Relaxed structures from a DFT study of C on Si's site near the interface of nitrided SiO2 on 4H-SiC(11-20)

They can include metastable forms and reference structures, such as a clean host or a free molecule. Learned potentials proposed many of the starting structures, and made any amorphous part.

A periodic cell (C69H4N12O60Si106, charge -1, net moment 1 μB), relaxed in r2SCAN:
251
Lattice="10.6618 0 0 0 10.0772 0 0.2082 1.0451 27.3764" pbc="T T T"
Si 2.617 0.16 0.61
C 2.717 2.131 0.562
Si 0.93 2.893 0.653
Si 9.899 5.44 0.745
C 6.32 9.664 0.715
Si 8.043 0.313 0.762
Si 6.294 2.823 0.8
Si 4.64 5.271 0.798
Si 6.314 7.802 0.753
Si 0.848 7.863 0.824
N 7.873 2.081 0.931
N 6.259 4.587 0.91
N 0.839 4.668 0.856
N 4.733 7.019 0.949
N 0.987 9.612 0.866
N 9.885 7.205 1.073
C 0.027 2.095 2.14
C 8.934 4.63 2.134
C 3.624 9.656 2.12
Si 0.056 0.196 2.2
Si 5.383 0.253 2.204
Si 3.582 2.743 2.206
Si 8.917 2.745 2.191
C 3.591 4.64 2.213
Si 1.82 5.274 2.194
Si 7.209 5.293 2.214
C 1.886 7.156 2.194
C 7.422 7.213 2.178
Si 3.673 7.752 2.201
C 8.977 9.491 2.19
C 5.352 2.136 2.251
C 9.005 7.768 2.252
C 9.748 7.235 3.606
Si 2.723 0.213 3.71
Si 8.083 0.199 3.732
C 2.694 2.116 3.729
Si 0.913 2.75 3.72
C 0.929 4.65 3.737
Si 9.811 5.293 3.703
C 4.548 7.173 3.75
Si 0.941 7.799 3.72
Si 6.349 7.798 3.727
C 0.947 9.684 3.749
C 6.289 9.683 3.732
C 8.07 2.116 3.751
Si 6.284 2.759 3.77
C 6.294 4.662 3.756
Si 4.505 5.274 3.755
Si 8.941 7.806 5.246
Si 0.062 0.238 5.285
Si 5.397 0.238 5.273
C 0.054 2.131 5.281
C 5.383 2.133 5.291
Si 3.604 2.751 5.277
Si 8.939 2.756 5.284
C 3.607 4.642 5.282
C 8.944 4.652 5.259
Si 1.823 5.272 5.271
Si 7.169 5.276 5.291
C 1.829 7.166 5.256
C 7.178 7.171 5.278
Si 3.623 7.797 5.266
C 3.619 9.684 5.258
C 8.95 9.685 5.284
C 2.721 2.131 6.821
C 8.052 2.136 6.831
Si 0.947 2.756 6.819
Si 6.274 2.762 6.822
C 0.948 4.642 6.815
C 6.278 4.648 6.824
Si 4.501 5.275 6.818
Si 9.839 5.279 6.795
C 4.501 7.173 6.812
C 9.845 7.17 6.777
Si 0.956 7.795 6.799
Si 6.283 7.8 6.805
C 0.955 9.684 6.824
C 6.281 9.687 6.81
Si 2.731 10.315 6.809
Si 8.059 10.316 6.816
C 8.948 4.648 8.346
Si 1.837 5.273 8.349
Si 7.171 5.283 8.349
C 1.843 7.169 8.335
C 7.177 7.173 8.335
Si 8.951 7.798 8.323
Si 5.391 10.32 8.343
C 5.385 2.136 8.359
C 10.718 2.132 8.36
Si 3.608 2.76 8.36
Si 8.944 2.758 8.365
C 3.613 4.647 8.357
Si 3.617 7.8 8.351
C 3.616 9.687 8.353
C 8.953 9.685 8.351
Si 0.064 10.317 8.366
C 2.719 2.132 9.914
C 8.05 2.134 9.909
Si 0.939 2.754 9.897
Si 6.275 2.762 9.889
C 0.948 4.642 9.891
C 6.284 4.65 9.893
Si 4.509 5.282 9.884
Si 9.834 5.273 9.884
C 4.52 7.177 9.89
C 9.848 7.169 9.864
Si 0.966 7.795 9.873
Si 6.297 7.8 9.87
C 0.956 9.683 9.917
C 6.289 9.688 9.875
Si 2.732 10.311 9.899
Si 8.068 10.317 9.89
C 5.39 2.147 11.424
C 10.712 2.127 11.441
Si 3.603 2.763 11.45
C 8.935 4.64 11.438
C 3.631 4.656 11.428
Si 1.844 5.268 11.415
Si 7.163 5.283 11.427
C 1.859 7.174 11.401
C 7.188 7.18 11.403
Si 3.639 7.8 11.429
Si 8.976 7.799 11.403
C 3.623 9.695 11.449
C 8.952 9.689 11.434
Si 5.41 10.323 11.404
Si 8.928 2.747 11.453
Si 10.727 10.306 11.464
Si 9.856 5.283 12.943
C 9.9 7.169 12.941
C 6.307 9.691 12.948
C 2.676 2.142 13.037
C 8.03 2.124 13.04
Si 0.901 2.719 13.004
Si 6.26 2.77 12.974
C 0.943 4.623 12.97
C 6.277 4.66 13.013
Si 4.492 5.287 12.985
C 4.565 7.171 13.004
Si 1.007 7.788 12.955
Si 6.333 7.797 12.96
Si 2.719 10.335 12.995
Si 8.083 10.295 12.999
C 0.965 9.676 13.076
N 2.024 7.104 14.228
N 10.587 2.003 14.327
N 5.236 2.141 14.26
N 3.504 4.626 14.309
N 7.335 7.138 14.267
N 9.024 9.579 14.345
Si 1.892 5.369 14.398
Si 8.949 7.816 14.417
Si 5.359 10.453 14.362
Si 9.002 2.763 14.53
Si 3.653 2.872 14.459
C 9.01 4.667 14.54
Si 7.253 5.379 14.454
Si 3.6 7.818 14.463
C 3.663 9.683 14.476
Si 10.612 10.327 14.558
H 3.152 10.037 15.381
O 6.354 10.113 15.585
O 0.93 5.157 15.725
O 9.656 7.113 15.735
H 8.424 2.273 15.803
O 6.48 4.934 15.811
Si 9.989 5.503 15.903
O 4.184 7.317 15.902
O 3.149 2.522 15.993
O 0.448 9.9 16.09
O 4.161 4.682 17.125
Si 5.745 5.049 17.224
Si 6.391 10.014 17.164
Si 3.335 3.324 17.404
O 9.545 5.073 17.407
Si 4.634 7.592 17.423
O 5.132 9.116 17.627
O 7.768 9.339 17.607
Si 0.534 9.976 17.721
O 6.405 1.408 17.784
O 5.837 6.563 17.771
O 0.399 1.449 18.134
O 1.901 3.588 18.077
O 6.404 3.997 18.256
O 1.952 9.437 18.289
O 4.213 2.506 18.509
O 3.42 7.332 18.461
O 10.077 9.16 18.585
Si 5.821 2.563 18.719
Si 0.946 2.675 19.012
Si 9.868 5.032 18.987
Si 8.522 9.291 19.026
O 0.431 6.049 19.327
O 10.317 3.546 19.44
Si 2.746 8.499 19.351
O 7.889 8.029 19.813
O 8.615 5.498 19.915
O 8.256 10.594 19.967
O 3.951 9.29 20.081
O 6.287 2.323 20.233
O 1.815 2.185 20.281
O 1.79 7.897 20.516
Si 0.657 6.782 20.758
Si 8.428 6.868 20.786
Si 7.191 1.207 20.985
O 9.898 7.402 21.249
Si 4.551 9.771 21.498
O 6.137 10.143 21.483
O 3.74 1.042 21.832
Si 2.351 1.847 21.753
O 1.026 5.701 21.913
O 7.454 6.64 22.047
O 8.03 1.975 22.143
O 1.173 0.985 22.466
O 2.663 3.172 22.636
O 4.27 8.593 22.569
O 9.673 4.112 22.666
O 6.992 4.238 22.956
Si 8.309 3.288 23.066
Si 0.177 5.147 23.186
Si 6.829 5.815 23.314
O 5.289 6.317 23.571
Si 4.879 7.88 23.887
O 10.182 6.357 23.999
O 6.308 8.564 24.13
Si 1.006 10.853 24.063
Si 2.333 3.389 24.209
O 1.208 4.531 24.255
O 10.111 10.773 24.408
O 1.85 9.569 24.513
O 8.557 2.811 24.601
O 7.686 6.007 24.682
O 1.669 2.047 24.818
O 8.87 8.295 24.948
O 7.541 10.548 25.004
O 3.616 3.75 25.1
Si 9.092 6.703 25.122
Si 8.879 1.349 25.21
O 3.895 8.162 25.155
Si 7.422 8.959 25.201
Si 2.743 9.134 25.791
Si 4.059 3.992 26.64
O 9.521 6.241 26.607
O 7 8.399 26.646
O 3.335 10.431 26.627
O 9.177 1.269 26.787
O 5.611 3.461 26.843
H 0.4 3.626 26.789
O 1.711 8.372 26.79
O 4.155 5.622 26.852
H 6.001 11.035 27.188

A periodic cell (C69H4N12O60Si106), relaxed in r2SCAN:
251
Lattice="10.6618 0 0 0 10.0772 0 0.2082 1.0451 27.3764" pbc="T T T"
Si 2.62 0.16 0.597
C 2.716 2.136 0.552
Si 0.927 2.893 0.63
Si 8.045 0.313 0.745
Si 9.903 5.443 0.735
Si 6.318 7.804 0.742
C 6.321 9.665 0.709
Si 6.296 2.825 0.784
Si 4.641 5.273 0.785
Si 0.853 7.868 0.816
N 7.873 2.082 0.923
N 6.261 4.589 0.905
N 0.842 4.665 0.857
N 0.991 9.615 0.864
N 4.739 7.018 0.954
N 9.889 7.212 1.076
C 0.027 2.099 2.13
C 8.938 4.633 2.129
C 3.626 9.658 2.117
Si 0.059 0.198 2.189
Si 5.385 0.254 2.193
C 5.353 2.138 2.239
Si 3.585 2.743 2.191
Si 8.916 2.749 2.174
C 3.593 4.642 2.207
Si 1.823 5.28 2.186
Si 7.213 5.295 2.204
C 1.889 7.16 2.194
C 7.424 7.22 2.175
Si 3.677 7.752 2.193
C 9.008 7.778 2.249
C 8.979 9.496 2.185
C 9.749 7.242 3.608
Si 2.725 0.219 3.702
Si 8.079 0.201 3.727
C 2.694 2.12 3.716
C 8.074 2.12 3.739
Si 0.913 2.749 3.712
C 0.931 4.653 3.733
Si 9.81 5.297 3.693
Si 0.941 7.8 3.716
Si 6.347 7.801 3.724
C 0.948 9.686 3.745
C 6.289 9.686 3.728
Si 6.281 2.759 3.752
C 6.297 4.664 3.75
Si 4.505 5.273 3.751
C 4.547 7.175 3.751
Si 8.941 7.807 5.246
Si 0.065 0.237 5.281
Si 5.398 0.238 5.266
C 0.054 2.132 5.27
C 5.385 2.135 5.279
Si 3.603 2.752 5.264
Si 8.944 2.756 5.275
C 3.607 4.643 5.278
C 8.944 4.655 5.255
Si 1.826 5.27 5.269
Si 7.168 5.284 5.285
C 1.827 7.168 5.257
C 7.178 7.177 5.28
Si 3.625 7.796 5.269
C 3.618 9.685 5.256
C 8.949 9.687 5.281
C 2.721 2.133 6.812
C 8.052 2.14 6.819
Si 0.945 2.756 6.81
Si 6.273 2.762 6.816
C 0.946 4.644 6.812
C 6.276 4.65 6.819
Si 4.497 5.277 6.816
Si 9.834 5.277 6.799
C 4.499 7.174 6.816
C 9.841 7.171 6.78
Si 0.954 7.796 6.803
Si 6.278 7.801 6.807
C 0.952 9.684 6.821
C 6.279 9.688 6.808
Si 2.727 10.316 6.806
Si 8.057 10.321 6.813
C 5.384 2.137 8.348
C 8.943 4.648 8.345
Si 1.833 5.276 8.349
C 1.84 7.172 8.34
C 7.172 7.175 8.338
Si 8.95 7.796 8.331
C 8.948 9.686 8.35
Si 5.391 10.321 8.344
C 10.718 2.132 8.351
Si 3.608 2.758 8.357
Si 8.941 2.759 8.358
C 3.609 4.647 8.353
Si 7.167 5.282 8.352
Si 3.616 7.798 8.354
C 3.613 9.688 8.352
Si 0.063 10.316 8.364
C 2.716 2.134 9.905
C 8.048 2.135 9.901
Si 0.936 2.752 9.896
Si 6.27 2.762 9.884
C 0.942 4.642 9.887
C 6.277 4.651 9.89
Si 4.502 5.28 9.888
Si 9.827 5.274 9.888
C 4.513 7.178 9.894
C 9.842 7.17 9.869
Si 0.959 7.794 9.879
Si 6.29 7.8 9.877
C 0.951 9.683 9.916
C 6.283 9.688 9.874
Si 2.727 10.315 9.902
Si 8.061 10.317 9.892
C 5.387 2.147 11.417
C 10.709 2.128 11.435
Si 3.597 2.764 11.449
C 8.928 4.64 11.437
C 3.623 4.656 11.427
Si 1.836 5.266 11.421
Si 7.155 5.285 11.43
C 1.852 7.174 11.404
C 7.181 7.182 11.407
Si 3.634 7.798 11.44
Si 8.969 7.798 11.411
C 3.616 9.695 11.449
C 8.945 9.69 11.434
Si 5.404 10.323 11.408
Si 8.925 2.746 11.454
Si 10.723 10.307 11.47
C 9.891 7.17 12.945
C 6.298 9.692 12.949
C 2.671 2.143 13.033
C 8.024 2.126 13.034
Si 0.895 2.72 13.005
Si 6.255 2.77 12.975
C 0.934 4.624 12.969
C 6.269 4.66 13.011
Si 4.484 5.289 12.99
Si 9.847 5.282 12.95
C 4.557 7.172 13.008
Si 0.999 7.787 12.963
Si 6.323 7.797 12.968
Si 2.711 10.336 12.999
Si 8.076 10.298 13.004
C 0.955 9.676 13.074
N 2.016 7.104 14.229
N 10.58 2.003 14.321
N 5.229 2.141 14.252
N 3.494 4.625 14.305
N 7.327 7.137 14.268
N 9.015 9.578 14.342
Si 1.883 5.369 14.404
Si 8.94 7.817 14.427
Si 5.353 10.455 14.37
Si 8.996 2.765 14.532
Si 3.646 2.872 14.464
C 9.001 4.668 14.541
Si 7.243 5.378 14.462
Si 3.592 7.82 14.473
C 3.655 9.685 14.477
Si 10.604 10.328 14.565
H 3.144 10.041 15.382
O 6.349 10.115 15.586
O 0.919 5.153 15.723
O 9.65 7.112 15.737
H 8.414 2.269 15.799
O 6.465 4.93 15.808
Si 9.98 5.501 15.913
O 4.177 7.316 15.903
O 3.144 2.519 15.992
O 0.441 9.898 16.087
O 4.152 4.679 17.12
Si 5.735 5.045 17.228
Si 6.386 10.012 17.17
Si 3.328 3.321 17.409
O 9.533 5.067 17.409
Si 4.627 7.59 17.429
O 5.124 9.116 17.622
O 7.763 9.334 17.605
Si 0.527 9.973 17.723
O 6.4 1.407 17.785
O 5.832 6.562 17.767
O 0.387 1.447 18.127
O 1.89 3.583 18.069
O 6.398 3.994 18.253
O 1.948 9.436 18.283
O 4.207 2.503 18.509
O 3.412 7.33 18.46
O 10.07 9.154 18.58
Si 5.816 2.561 18.723
Si 0.936 2.671 19.009
Si 9.858 5.029 18.992
Si 8.517 9.287 19.027
O 0.42 6.047 19.324
O 10.308 3.541 19.439
Si 2.739 8.499 19.35
O 7.882 8.027 19.813
O 8.604 5.495 19.917
O 8.253 10.593 19.963
O 3.946 9.288 20.077
O 6.284 2.322 20.235
O 1.811 2.177 20.271
O 1.78 7.9 20.512
Si 0.65 6.781 20.754
Si 8.421 6.866 20.787
Si 7.189 1.204 20.984
O 9.891 7.398 21.25
Si 4.549 9.769 21.493
O 6.135 10.139 21.48
Si 2.35 1.843 21.742
O 3.739 1.04 21.83
O 1.024 5.7 21.908
O 8.028 1.971 22.144
O 7.449 6.639 22.051
O 1.172 0.982 22.458
O 2.657 3.171 22.623
O 4.268 8.591 22.567
O 9.671 4.11 22.663
O 6.99 4.234 22.962
Si 8.308 3.285 23.062
Si 0.176 5.144 23.178
Si 6.826 5.812 23.314
O 5.287 6.313 23.578
Si 4.88 7.878 23.88
O 10.184 6.354 23.998
O 6.31 8.562 24.125
Si 1.007 10.851 24.053
Si 2.329 3.386 24.194
O 1.206 4.529 24.252
O 10.114 10.765 24.405
O 1.851 9.568 24.511
O 8.561 2.81 24.6
O 7.684 6.007 24.686
O 1.671 2.044 24.813
O 8.874 8.295 24.953
O 7.541 10.546 25.013
O 3.614 3.749 25.088
Si 9.092 6.701 25.113
Si 8.882 1.346 25.2
O 3.903 8.164 25.158
Si 7.424 8.956 25.193
Si 2.748 9.133 25.78
Si 4.059 3.995 26.619
O 9.525 6.244 26.606
O 7 8.395 26.642
O 3.339 10.43 26.626
O 9.185 1.269 26.782
O 5.61 3.464 26.834
H 0.391 3.629 26.771
O 4.153 5.623 26.848
O 1.719 8.373 26.792
H 6.001 11.035 27.181

A periodic cell (C69H4N12O60Si106, charge -2), relaxed in r2SCAN:
251
Lattice="10.6618 0 0 0 10.0772 0 0.2082 1.0451 27.3764" pbc="T T T"
Si 2.658 0.197 0.605
C 2.735 2.151 0.566
Si 0.941 2.916 0.659
C 6.323 9.64 0.716
Si 8.059 0.273 0.783
Si 6.293 2.806 0.787
Si 4.597 5.281 0.766
Si 9.901 5.475 0.759
N 4.55 7.035 0.824
Si 6.201 7.757 0.763
N 1.046 9.682 0.846
N 7.88 2.064 0.923
N 6.214 4.555 0.887
N 0.846 4.682 0.865
Si 0.873 7.924 0.903
N 9.962 7.209 1.013
C 0.056 2.128 2.141
C 8.904 4.652 2.124
C 3.637 9.656 2.129
Si 0.109 0.201 2.198
Si 5.4 0.232 2.202
C 5.36 2.118 2.247
Si 3.603 2.748 2.201
Si 8.927 2.759 2.168
C 3.589 4.635 2.212
Si 1.824 5.293 2.196
Si 7.132 5.313 2.199
C 7.017 7.086 2.184
C 1.905 7.153 2.238
Si 3.653 7.733 2.189
C 9.06 9.55 2.195
C 9.804 8.056 2.267
C 9.835 7.248 3.635
Si 2.745 0.226 3.712
Si 8.093 0.175 3.701
C 2.708 2.127 3.727
C 8.081 2.108 3.738
Si 0.924 2.765 3.71
C 0.926 4.659 3.744
Si 9.802 5.328 3.669
Si 0.943 7.841 3.69
Si 6.298 7.752 3.68
C 6.294 9.663 3.736
Si 6.287 2.741 3.757
C 6.28 4.619 3.772
Si 4.503 5.276 3.751
C 4.491 7.168 3.782
C 0.986 9.722 3.778
Si 8.94 7.8 5.196
Si 0.075 0.244 5.275
Si 5.408 0.219 5.258
C 0.057 2.139 5.277
C 5.386 2.116 5.292
Si 3.61 2.752 5.262
Si 8.947 2.759 5.259
C 3.6 4.638 5.289
C 8.944 4.658 5.252
Si 1.823 5.292 5.264
Si 7.164 5.28 5.265
C 1.834 7.179 5.286
C 7.168 7.168 5.27
Si 3.602 7.789 5.275
C 3.628 9.682 5.273
C 8.958 9.683 5.277
C 2.72 2.131 6.82
C 8.055 2.136 6.819
Si 0.945 2.76 6.801
Si 6.275 2.756 6.805
C 0.943 4.646 6.82
C 6.275 4.644 6.825
Si 4.497 5.277 6.806
Si 9.831 5.28 6.782
C 4.505 7.171 6.828
C 9.832 7.172 6.774
Si 0.948 7.794 6.79
Si 6.284 7.791 6.787
C 0.952 9.685 6.834
C 6.288 9.68 6.816
Si 2.728 10.313 6.799
Si 8.062 10.314 6.794
Si 3.608 2.756 8.348
Si 8.941 2.757 8.345
C 8.942 4.645 8.347
Si 1.831 5.278 8.339
Si 7.166 5.279 8.34
C 1.837 7.172 8.35
C 7.174 7.17 8.343
Si 3.616 7.794 8.345
Si 8.949 7.792 8.312
Si 5.394 10.314 8.332
C 5.385 2.132 8.354
C 10.718 2.131 8.357
C 3.608 4.645 8.359
C 3.615 9.685 8.359
C 8.95 9.683 8.352
Si 0.063 10.314 8.356
C 2.716 2.132 9.911
C 8.047 2.132 9.904
Si 0.935 2.751 9.888
Si 6.269 2.759 9.875
C 0.941 4.64 9.892
C 6.276 4.648 9.894
Si 4.501 5.278 9.88
Si 9.826 5.272 9.875
C 4.513 7.175 9.901
C 9.842 7.168 9.87
Si 0.959 7.791 9.872
Si 6.292 7.796 9.866
C 0.952 9.681 9.923
C 6.283 9.684 9.878
Si 2.729 10.312 9.894
Si 8.062 10.313 9.879
C 5.386 2.144 11.421
C 10.708 2.126 11.439
Si 8.923 2.743 11.445
Si 3.596 2.761 11.441
C 8.927 4.638 11.438
C 3.622 4.654 11.431
Si 1.835 5.264 11.413
Si 7.154 5.282 11.421
C 1.852 7.172 11.41
C 7.181 7.179 11.41
Si 3.634 7.795 11.433
Si 8.969 7.795 11.4
C 8.945 9.687 11.435
Si 5.404 10.319 11.399
C 3.616 9.693 11.453
Si 10.723 10.305 11.462
Si 9.846 5.279 12.943
C 9.892 7.167 12.946
C 6.298 9.689 12.95
C 2.669 2.14 13.037
C 8.023 2.122 13.036
Si 0.893 2.717 12.999
Si 6.253 2.766 12.969
C 0.933 4.622 12.972
C 6.269 4.657 13.013
Si 4.483 5.285 12.984
C 4.558 7.168 13.013
Si 1 7.784 12.959
Si 6.324 7.793 12.961
Si 2.711 10.332 12.994
Si 8.076 10.294 12.995
C 0.956 9.673 13.079
N 2.015 7.102 14.237
N 10.579 2.002 14.325
N 5.228 2.139 14.258
N 3.495 4.623 14.311
N 7.327 7.136 14.271
N 9.013 9.575 14.346
Si 1.883 5.366 14.399
Si 8.942 7.813 14.419
Si 5.353 10.452 14.362
Si 8.994 2.761 14.525
Si 3.644 2.869 14.459
C 8.999 4.665 14.541
Si 7.242 5.377 14.454
Si 3.592 7.817 14.468
C 3.655 9.683 14.478
Si 10.602 10.325 14.558
H 3.145 10.038 15.383
O 6.347 10.113 15.586
O 0.921 5.152 15.726
O 9.648 7.11 15.738
H 8.417 2.272 15.799
O 6.463 4.937 15.808
Si 9.98 5.499 15.906
O 4.174 7.321 15.909
O 3.144 2.522 15.996
O 0.434 9.903 16.091
O 4.148 4.684 17.129
Si 5.732 5.052 17.223
Si 6.388 10.018 17.166
Si 3.328 3.32 17.411
O 9.541 5.068 17.409
Si 4.626 7.598 17.43
O 5.128 9.121 17.628
O 7.765 9.344 17.608
Si 0.522 9.979 17.723
O 6.401 1.416 17.776
O 5.827 6.566 17.771
O 0.385 1.452 18.136
O 1.896 3.577 18.088
O 6.397 4.001 18.249
O 1.945 9.441 18.281
O 4.213 2.506 18.51
O 3.414 7.342 18.467
O 10.068 9.159 18.584
Si 5.821 2.567 18.72
Si 0.939 2.668 19.028
Si 9.867 5.037 18.992
Si 8.514 9.292 19.033
O 0.429 6.054 19.324
O 10.313 3.549 19.444
Si 2.739 8.514 19.355
O 7.872 8.03 19.808
O 8.61 5.506 19.908
O 8.254 10.599 19.965
O 3.941 9.313 20.074
O 6.297 2.335 20.227
O 1.798 2.164 20.292
O 1.778 7.911 20.51
Si 0.646 6.793 20.759
Si 8.417 6.872 20.789
Si 7.195 1.219 20.992
O 9.887 7.422 21.228
Si 4.547 9.78 21.5
O 6.133 10.157 21.467
O 3.739 1.054 21.832
Si 2.333 1.835 21.776
O 1.009 5.716 21.91
O 7.449 6.63 22.044
O 8.038 1.991 22.136
O 1.174 0.952 22.482
O 4.279 8.584 22.546
O 2.625 3.17 22.641
O 9.678 4.123 22.681
O 6.998 4.24 22.967
Si 8.316 3.291 23.087
Si 10.832 5.174 23.203
Si 6.83 5.819 23.331
O 5.29 6.322 23.57
Si 4.897 7.896 23.884
O 10.164 6.393 23.986
O 6.343 8.563 24.069
Si 0.995 10.84 24.091
Si 2.309 3.398 24.223
O 1.223 4.58 24.258
O 10.093 10.74 24.396
O 8.57 2.792 24.606
O 1.885 9.599 24.553
O 7.696 6.009 24.686
O 1.596 2.08 24.815
O 8.848 8.308 24.994
O 7.519 10.548 25.005
O 3.611 3.717 25.092
Si 9.093 6.721 25.147
O 3.936 8.214 25.143
Si 8.872 1.321 25.224
Si 7.386 8.959 25.223
Si 2.804 9.182 25.841
Si 4.064 3.978 26.636
O 9.552 6.238 26.604
O 6.885 8.383 26.622
O 3.404 10.523 26.598
O 9.182 1.238 26.789
O 5.61 3.432 26.826
H 0.421 3.64 26.791
O 4.134 5.605 26.819
O 1.809 8.444 26.858
H 6.013 11.055 27.199
